Relaxed point defects in Zn2TaN3 (Cmc21)

Each is one defect in a periodic cell, named by the atoms that it adds and removes. Nearby atoms may have rearranged, and its site needn't be the most stable one. Unless it was free, the lattice is the bulk crystal's, which may come from another functional.

One interstitial N atom (N37Ta12Zn24, atomic moments summing to 0.7 μB), loosely relaxed in r2SCAN:
73
Lattice="-9.7975 0 0 -4.8988 8.5997 0 0 0 -10.7527" pbc="T T T"
Zn -8.135 0.969 -10.737
Zn -3.369 3.662 -10.74
Ta -9.712 3.808 -10.726
Zn -6.545 3.766 -10.737
Zn -8.13 6.62 -10.734
Zn -11.546 7.051 -10.582
N -4.879 0.892 -8.771
N -4.904 6.61 -8.809
N -1.557 0.948 -8.719
N -8.209 0.959 -8.699
N -9.759 3.706 -8.737
N -6.436 3.828 -8.711
N -3.303 3.83 -8.738
N -8.242 6.677 -8.707
N -11.38 6.78 -8.589
Ta -9.784 1.847 -8.077
Ta -4.872 4.749 -8.11
Zn -11.462 4.823 -8.089
Ta -9.768 7.64 -8.053
Zn -6.596 7.65 -8.055
Zn -6.57 1.927 -8.041
Zn -3.181 1.928 -8.049
Zn -8.079 4.794 -8.039
Zn -13.05 7.691 -7.982
N -9.794 1.947 -6.099
N -4.899 4.838 -6.134
N -9.785 7.709 -6.071
N -6.467 1.886 -6.018
N -3.325 1.864 -6.032
N -11.366 4.762 -6.041
N -8.219 4.751 -6.023
N -13.147 7.622 -5.974
N -6.477 7.617 -6.023
Ta -9.797 3.827 -5.451
Ta -4.904 0.975 -5.399
Zn -6.584 3.78 -5.362
Zn -3.224 3.774 -5.431
Zn -11.486 6.656 -5.362
Ta -4.922 6.694 -5.408
Zn -8.114 0.931 -5.338
Zn -1.683 0.911 -5.346
Zn -8.113 6.645 -5.345
N -9.807 3.745 -3.477
N -4.925 0.861 -3.422
N -3.419 3.776 -3.422
N -4.927 6.601 -3.427
N -8.247 0.961 -3.323
N -1.573 0.962 -3.322
N -6.5 3.827 -3.339
N -11.388 6.675 -3.31
N -8.255 6.689 -3.317
Zn -11.547 4.732 -2.917
Ta -9.803 1.889 -2.707
Zn -6.6 1.924 -2.67
Zn -3.231 1.914 -2.69
Ta -4.924 4.732 -2.746
Zn -8.142 4.784 -2.68
Ta -9.815 7.604 -2.71
Zn -13.031 7.664 -2.677
Zn -6.605 7.662 -2.666
N -11.485 4.225 -0.951
N -4.883 4.827 -0.755
N -3.329 1.809 -0.673
N -9.764 1.913 -0.74
N -6.454 1.88 -0.65
N -8.172 4.701 -0.661
N -13.193 7.676 -0.656
N -9.778 7.74 -0.728
N -6.488 7.588 -0.643
N -11.011 5.274 -0.216
Zn -1.655 0.908 0.001
Ta -4.899 0.967 -0.012
Ta -4.918 6.694 -0.041
